Relaxed structures: TaO2

Films of TaO2 with (110) faces were cut to different thicknesses. Each has the bulk's composition, and bare surfaces. The in-plane lattice was held at the bulk's, and all atoms relaxed.

TaO2 (I41/a), relaxed in r2SCAN:
{"group": "I4_1/a", "origin": 2, "cell": {"a": 9.695, "c": 5.951}, "sites": [["O", "16f", 0.102, 0.4019, 0.5079], ["O", "16f", 0.1099, 0.3843, 0.9849], ["Ta", "16f", 0.0108, 0.0064, 0.775]]}

TaO2 (I41/a), relaxed in PBEsol:
{"group": "I4_1/a", "origin": 2, "cell": {"a": 9.617, "c": 5.975}, "sites": [["O", "16f", 0.1022, 0.4034, 0.5118], ["O", "16f", 0.1075, 0.3835, 0.9786], ["Ta", "16f", 0.012, 0.0038, 0.7733]]}

The (110) surface of TaO2 (I41/a), 3.4 Å film, relaxed in r2SCAN:
12
Lattice="5.9502 0 0 -2.9751 6.8559 0 0 0 16.0469" pbc="T T F"
O -0.809 5.132 6.766
O 2.296 5.151 6.766
Ta 0.744 5.142 7.836
O 3.717 0.393 7.902
O 0.746 3.035 7.903
Ta -0.744 1.714 8
Ta 2.231 1.714 8.047
O 0.742 0.393 8.144
O 3.721 3.035 8.145
Ta -2.231 5.142 8.211
O 2.167 5.132 9.281
O -0.679 5.152 9.281

The (110) surface of TaO2 (I41/a), 3.4 Å film, relaxed in PBEsol:
12
Lattice="5.9754 0 0 -2.9877 6.7992 0 0 0 16.0469" pbc="T T F"
O -0.833 5.098 6.77
O 2.327 5.102 6.77
O 3.734 0.397 7.792
O 0.747 3.002 7.791
Ta 0.747 5.099 7.824
Ta -0.747 1.7 8.023
Ta 2.241 1.7 8.024
Ta -2.241 5.1 8.223
O 0.747 0.397 8.256
O 3.735 3.003 8.255
O -0.661 5.101 9.277
O 2.154 5.097 9.277

The (110) surface of TaO2 (I41/a), 6.8 Å film, relaxed in r2SCAN:
24
Lattice="5.9502 0 0 -2.9751 6.8559 0 0 0 19.4471" pbc="T T F"
O -0.878 5.117 6.629
O 2.366 5.117 6.629
Ta 0.744 4.885 7.504
O 3.719 0.202 7.789
O 0.744 2.941 7.832
O 0.744 0.361 8.069
O 3.719 3.175 8.061
Ta -2.231 5.287 8.137
Ta 2.438 1.656 8.449
Ta 5 1.656 8.449
O -0.477 5.064 9.147
O 1.964 5.064 9.147
O -0.477 1.792 10.3
O 1.964 1.792 10.3
Ta -0.951 5.2 10.998
Ta 2.438 5.2 10.998
Ta 3.719 1.569 11.31
O 3.719 3.681 11.386
O 0.744 6.495 11.378
O 0.744 3.915 11.615
O -2.231 6.654 11.658
Ta 0.744 1.971 11.943
O 2.366 1.739 12.818
O 5.072 1.739 12.818

The (110) surface of TaO2 (I41/a), 6.8 Å film, relaxed in PBEsol:
24
Lattice="5.9754 0 0 -2.9877 6.7992 0 0 0 19.4471" pbc="T T F"
O -0.888 5.061 6.639
O 2.382 5.061 6.639
Ta 0.747 4.837 7.506
O 3.735 0.183 7.816
O 0.747 2.89 7.839
O 0.747 0.359 8.03
O 3.735 3.109 8.032
Ta -2.241 5.223 8.141
Ta 2.432 1.623 8.455
Ta 5.037 1.623 8.455
O -0.478 4.988 9.149
O 1.972 4.987 9.149
O -0.478 1.811 10.298
O 1.972 1.812 10.298
Ta -0.938 5.177 10.992
Ta 2.432 5.177 10.992
Ta 3.735 1.576 11.307
O 3.735 3.69 11.415
O 0.747 6.44 11.417
O 0.747 3.91 11.608
O -2.241 6.617 11.631
Ta 0.747 1.962 11.941
O 2.382 1.738 12.808
O 5.088 1.738 12.808

The (110) surface of TaO2 (I41/a), 10.2 Å film, relaxed in r2SCAN:
36
Lattice="5.9502 0 0 -2.9751 6.8559 0 0 0 22.8473" pbc="T T F"
O -0.737 5.116 6.703
O 2.222 5.117 6.703
O 3.72 0.221 7.719
O 3.719 3.197 7.81
Ta -2.233 5.323 7.842
O 0.744 0.402 7.876
O 0.745 3.037 7.939
Ta 0.742 4.968 7.906
Ta 2.45 1.701 8.327
Ta 4.988 1.701 8.327
O -0.763 5.175 9.32
O 2.25 5.174 9.32
O -0.451 1.716 10.181
O 1.939 1.716 10.181
Ta 3.719 1.583 10.987
O 3.719 3.591 11.196
O 0.744 6.476 11.286
Ta -0.911 5.142 11.424
Ta 2.399 5.142 11.423
O 0.744 3.808 11.561
O -2.232 6.693 11.652
Ta 0.744 1.845 11.86
O 2.523 1.712 12.666
O 4.914 1.712 12.667
O -0.762 5.11 13.527
O 2.251 5.109 13.527
Ta -0.525 1.727 14.521
Ta 2.012 1.727 14.521
O 3.718 0.391 14.908
Ta 0.746 5.316 14.942
O 0.743 0.231 15.038
O 3.718 3.026 14.971
Ta 3.721 4.961 15.005
O 0.743 3.207 15.129
O -0.735 5.167 16.144
O 2.224 5.168 16.144

The (110) surface of TaO2 (I41/a), 10.2 Å film, relaxed in PBEsol:
36
Lattice="5.9754 0 0 -2.9877 6.7992 0 0 0 22.8473" pbc="T T F"
O -0.74 5.083 6.722
O 2.228 5.082 6.722
O 3.737 0.25 7.684
O 3.736 3.167 7.812
O 0.749 0.419 7.888
O 0.75 3.015 7.949
Ta 0.741 4.955 7.926
Ta -2.247 5.275 7.854
Ta 2.45 1.693 8.334
Ta 5.021 1.693 8.334
O -0.77 5.142 9.34
O 2.262 5.144 9.339
O -0.449 1.711 10.189
O 1.943 1.711 10.189
Ta 3.735 1.57 10.981
O 3.734 3.575 11.203
O 0.746 6.406 11.288
Ta -0.9 5.099 11.424
Ta 2.394 5.1 11.424
O 0.748 3.793 11.559
O -2.24 6.624 11.644
Ta 0.747 1.829 11.867
O 2.538 1.689 12.658
O 4.93 1.688 12.658
O -0.768 5.055 13.508
O 2.264 5.056 13.508
Ta -0.54 1.706 14.513
Ta 2.032 1.707 14.513
O 3.732 0.385 14.898
Ta 0.753 5.244 14.922
O 0.745 0.232 15.035
O 3.732 2.98 14.959
Ta 3.741 4.924 14.993
O 0.745 3.15 15.163
O -0.734 5.117 16.126
O 2.234 5.116 16.125
